Relaxed point defects in ReScCu4Te4Se4Cs2 (C2)

Each is one defect in a periodic cell, named by the atoms that it adds and removes. Nearby atoms may have rearranged, and its site needn't be the most stable one. Unless it was free, the lattice is the bulk crystal's, which may come from another functional.

One Cu vacancy (Cs8Cu15Re4Sc4Se16Te16, net moment 1 μB), relaxed in r2SCAN:
63
Lattice="8.7472 0 7.774 2.9173 11.6985 -7.783 0 23.3969 0" pbc="T T T"
Sc 2.947 17.536 -7.722
Cu 3.057 20.501 -7.516
Re 2.982 23.347 -7.518
Te 4.387 13.119 -6.426
Se 4.375 30.749 -6.388
Se 4.452 18.936 -6.212
Te 4.413 24.961 -6.244
Cs 1.594 13.553 -3.879
Se 4.662 13.465 -1.872
Te 4.316 7.174 -1.612
Te 7.385 16.211 -1.603
Te 1.376 21.948 -1.595
Te 7.285 27.779 -1.576
Se 7.298 10.196 -1.485
Te 4.373 18.985 -1.503
Se 4.379 24.912 -1.542
Se 7.434 21.856 -1.385
Se 1.536 4.331 -1.314
Se 1.571 15.983 -1.294
Te 1.948 10.277 -0.712
Sc 5.673 11.78 -0.331
Cu 5.755 8.775 -0.237
Cu 5.934 14.666 -0.187
Cu 2.92 23.423 -0.208
Cu 8.759 29.298 -0.184
Re 5.896 17.565 -0.072
Cu 8.811 17.687 -0.115
Cu 5.84 20.479 -0.08
Sc 5.851 23.382 -0.12
Cu 5.858 26.281 -0.084
Re 5.834 29.22 -0.105
Cu 8.647 11.655 -0.004
Cu 11.619 14.621 -0.027
Cu 2.927 17.562 0.05
Cu 8.798 23.327 0.045
Cu 2.93 5.826 0.061
Se 4.064 10.134 0.977
Se 4.264 21.883 1.185
Se 10.049 27.73 1.225
Te 7.272 7.395 1.26
Se 7.137 13.085 1.308
Se 10.064 16.024 1.275
Se 7.331 24.888 1.311
Te 10.199 10.229 1.436
Te 4.487 16.068 1.393
Te 7.313 19.057 1.41
Te 4.475 4.379 1.457
Te 10.196 21.945 1.703
Cs 4.511 1.017 3.7
Cs 10.105 6.832 3.827
Cs 4.344 19.406 3.764
Cs 4.441 7.718 3.853
Cs 4.435 12.696 3.853
Cs 10.185 18.485 3.882
Cs 10.154 25.307 3.856
Te 7.203 1.457 6.323
Te 7.473 12.905 6.287
Se 7.307 19.047 6.264
Se 7.428 7.498 6.455
Sc 8.744 17.523 7.743
Cu 8.746 20.449 7.725
Re 8.71 23.376 7.71
Cu 8.738 14.585 7.766
